Relaxed crystal structures

Sr2BiTaO6 (P21/c), relaxed in r2SCAN:
{"group": "P2_1/n", "cell": {"a": 5.85, "b": 6.014, "c": 8.351, "beta": 90.15}, "sites": [["Sr", "4e", 0.5117, 0.5468, 0.2517], ["Bi", "2c", 0, 0.5, 0], ["Ta", "2b", 0.5, 0, 0], ["O", "4e", 0.2243, 0.1844, -0.0459], ["O", "4e", 0.3205, 0.7266, -0.056], ["O", "4e", 0.404, -0.0371, 0.2278]]}

Sr2(SeO3)(TeO3) (P21/m), relaxed in r2SCAN:
{"group": "P2_1/m", "cell": {"a": 8.915, "b": 5.627, "c": 6.871, "beta": 111.29}, "sites": [["Sr", "2e", 0.1716, 0.25, 0.6883], ["Sr", "2e", 0.6769, 0.25, 0.6905], ["Se", "2e", 0.0466, 0.25, 0.1578], ["Te", "2e", 0.5341, 0.25, 0.1463], ["O", "2e", 0.2231, 0.25, 0.1148], ["O", "2e", 0.7245, 0.25, 0.0922], ["O", "4f", 0.0736, 0.0161, 0.326], ["O", "4f", 0.5807, 0.0014, 0.3387]]}

Sr2PbO2(SO4) (Cmc21), relaxed in r2SCAN:
{"group": "Cmc2_1", "cell": {"a": 9.178, "b": 12.684, "c": 5.823}, "sites": [["Sr", "8b", 0.2856, 0.1079, 0.75], ["Pb", "4a", 0, 0.0875, 0.2646], ["S", "4a", 0.5, 0.1702, 0.2891], ["O", "8b", 0.1544, 0.0072, 0.014], ["O", "4a", 0.5, 0.0691, 0.4211], ["O", "4a", 0.5, 0.1494, 0.0395], ["O", "8b", 0.3668, 0.2293, 0.354]]}

Sr2PbMoO6 (Cmc21), relaxed in r2SCAN:
{"group": "Cmc2_1", "cell": {"a": 9.351, "b": 13.418, "c": 5.928}, "sites": [["Sr", "8b", 0.283, 0.1022, 0.75], ["Pb", "4a", 0, 0.0818, 0.2588], ["Mo", "4a", 0.5, 0.1755, 0.2895], ["O", "8b", 0.1536, 0.0059, 0.0104], ["O", "4a", 0.5, 0.0633, 0.4491], ["O", "4a", 0.5, 0.1539, -0.0057], ["O", "8b", 0.3449, 0.2402, 0.3742]]}

Sr2(CO3)(SeO3) (Pm), relaxed in r2SCAN:
{"group": "Pm", "cell": {"a": 4.417, "b": 5.276, "c": 6.609, "beta": 112.59}, "sites": [["Sr", "1a", 0.345, 0, 0.71], ["Sr", "1b", 0.6377, 0.5, 0.2849], ["Se", "1a", 0.081, 0, 0.1554], ["C", "1b", 0.7586, 0.5, 0.7576], ["O", "1a", 0.4409, 0, 0.1163], ["O", "1b", 0.5945, 0.5, 0.8816], ["O", "2c", 0.1484, 0.2454, 0.3332], ["O", "2c", 0.8319, 0.2881, 0.6889]]}

Sr2(BO3)(IO3) (Pm), relaxed in r2SCAN:
{"group": "Pm", "cell": {"a": 4.292, "b": 5.385, "c": 6.79, "beta": 109.59}, "sites": [["Sr", "1a", 0.345, 0, 0.72], ["Sr", "1b", 0.6751, 0.5, 0.3622], ["I", "1a", 0.0607, 0, 0.1637], ["B", "1b", 0.8312, 0.5, 0.8235], ["O", "1a", 0.4628, 0, 0.1255], ["O", "1b", 0.7714, 0.5, 1.0095], ["O", "2c", 0.1656, 0.2372, 0.3668], ["O", "2c", 0.8528, 0.2771, 0.7242]]}

Sr2(CO3)(SO3) (Pm), relaxed in r2SCAN:
{"group": "Pm", "cell": {"a": 4.377, "b": 5.185, "c": 6.567, "beta": 113.34}, "sites": [["Sr", "1a", 0.345, 0, 0.71], ["Sr", "1b", 0.6133, 0.5, 0.2609], ["S", "1a", 0.0752, 0, 0.1546], ["C", "1b", 0.7408, 0.5, 0.7348], ["O", "1a", 0.3931, 0, 0.1083], ["O", "1b", 0.5725, 0.5, 0.8577], ["O", "2c", 0.1237, 0.2325, 0.3087], ["O", "2c", 0.8144, 0.2851, 0.6663]]}

Sr2(CO3)(SeO3) (Pm), relaxed in PBEsol:
{"group": "Pm", "cell": {"a": 4.375, "b": 5.265, "c": 6.571, "beta": 112.42}, "sites": [["Sr", "1a", 0.345, 0, 0.71], ["Sr", "1b", 0.6393, 0.5, 0.2878], ["Se", "1a", 0.0797, 0, 0.1556], ["C", "1b", 0.76, 0.5, 0.7612], ["O", "1a", 0.4455, 0, 0.1154], ["O", "1b", 0.5964, 0.5, 0.8877], ["O", "2c", 0.1502, 0.2469, 0.3362], ["O", "2c", 0.8329, 0.287, 0.6909]]}

Sr2(CO3)(SeO3) (P21/m), relaxed in PBEsol:
{"group": "P2_1/m", "cell": {"a": 8.651, "b": 5.287, "c": 6.601, "beta": 111.22}, "sites": [["Sr", "2e", 0.9296, 0.25, 0.7239], ["Sr", "2e", 0.4205, 0.25, 0.6965], ["C", "2e", 0.8716, 0.25, 0.2547], ["Se", "2e", 0.2958, 0.25, 0.1449], ["O", "2e", 0.9517, 0.25, 0.1224], ["O", "2e", 0.4768, 0.25, 0.1006], ["O", "4f", 0.8374, 0.0379, 0.3265], ["O", "4f", 0.3262, 0.0044, 0.3238]]}

Sr2(CO3)(SeO3) (P21/m), relaxed in PBEsol:
{"group": "P2_1/m", "cell": {"a": 4.378, "b": 5.251, "c": 13.221, "beta": 112.43}, "sites": [["Sr", "2e", 0.3431, 0.25, 0.1065], ["Sr", "2e", 0.6386, 0.75, 0.3964], ["Se", "2e", 0.076, 0.25, 0.325], ["C", "2e", 0.7544, 0.75, 0.1251], ["O", "2e", 0.4406, 0.25, 0.304], ["O", "2e", 0.5874, 0.75, 0.1866], ["O", "4f", 0.1471, 0.4974, 0.4141], ["O", "4f", 0.8295, 0.5365, 0.0903]]}

Sr2(CO3)(SeO3) (P21/m), relaxed in r2SCAN:
{"group": "P2_1/m", "cell": {"a": 4.419, "b": 5.264, "c": 13.289, "beta": 112.61}, "sites": [["Sr", "2e", 0.3439, 0.25, 0.1071], ["Sr", "2e", 0.638, 0.75, 0.3956], ["Se", "2e", 0.0784, 0.25, 0.3259], ["C", "2e", 0.7546, 0.75, 0.1246], ["O", "2e", 0.4372, 0.25, 0.3054], ["O", "2e", 0.5876, 0.75, 0.1849], ["O", "4f", 0.1466, 0.4959, 0.4137], ["O", "4f", 0.8299, 0.5377, 0.0905]]}
